Relaxed crystal structures

Cu6Mn9O20 (C2/m), relaxed in r2SCAN+U:
{"group": "C2/m", "cell": {"a": 10.496, "b": 5.801, "c": 24.479, "beta": 101.24}, "sites": [["Cu", "4i", 0.07, 0, 0.7262], ["Cu", "4i", 0.1352, 0, 0.8729], ["Cu", "4i", 0.2871, 0, 0.3251], ["Cu", "4i", 0.3204, 0, 0.4766], ["Cu", "4i", 0.3983, 0, 0.2013], ["Cu", "4i", 0.4817, 0, 0.9229], ["Mn", "2a", 0, 0, 0], ["Mn", "2c", 0, 0, 0.5], ["Mn", "4e", 0.25, 0.25, 0], ["Mn", "4i", 0.1924, 0, 0.102], ["Mn", "4i", 0.1968, 0, 0.6], ["Mn", "4i", 0.3897, 0, 0.7012], ["Mn", "8j", 0.0526, 0.25, 0.399], ["Mn", "8j", 0.1473, 0.2468, 0.2008], ["O", "4i", 0.0521, 0, 0.6404], ["O", "4i", 0.0567, 0, 0.1581], ["O", "4i", 0.1239, 0, 0.4498], ["O", "4i", 0.1438, 0, 0.9595], ["O", "4i", 0.2291, 0, 0.2438], ["O", "4i", 0.2676, 0, 0.752], ["O", "4i", 0.3336, 0, 0.0447], ["O", "4i", 0.3429, 0, 0.5611], ["O", "4i", 0.4331, 0, 0.8433], ["O", "4i", 0.4824, 0, 0.3477], ["O", "8j", 0.0196, 0.2768, 0.2478], ["O", "8j", 0.0978, 0.2203, 0.0492], ["O", "8j", 0.0979, 0.2198, 0.5501], ["O", "8j", 0.2059, 0.2817, 0.3504], ["O", "8j", 0.2232, 0.2749, 0.8449]]}

Cu5Mn7O16 (C2/m), relaxed in r2SCAN+U:
{"group": "C2/m", "cell": {"a": 10.481, "b": 5.795, "c": 10.44, "beta": 112.54}, "sites": [["Cu", "2a", 0, 0, 0], ["Cu", "4i", 0.0558, 0, 0.6908], ["Cu", "4i", 0.4314, 0, 0.8176], ["Mn", "2d", 0, 0.5, 0.5], ["Mn", "4e", 0.25, 0.25, 0], ["Mn", "4f", 0.25, 0.25, 0.5], ["Mn", "4i", 0.2568, 0, 0.246], ["O", "4i", 0.1455, 0, 0.3854], ["O", "4i", 0.1473, 0, 0.8899], ["O", "4i", 0.3613, 0, 0.1086], ["O", "4i", 0.3761, 0, 0.6009], ["O", "8j", 0.1222, 0.2796, 0.6221], ["O", "8j", 0.1441, 0.2242, 0.1151]]}
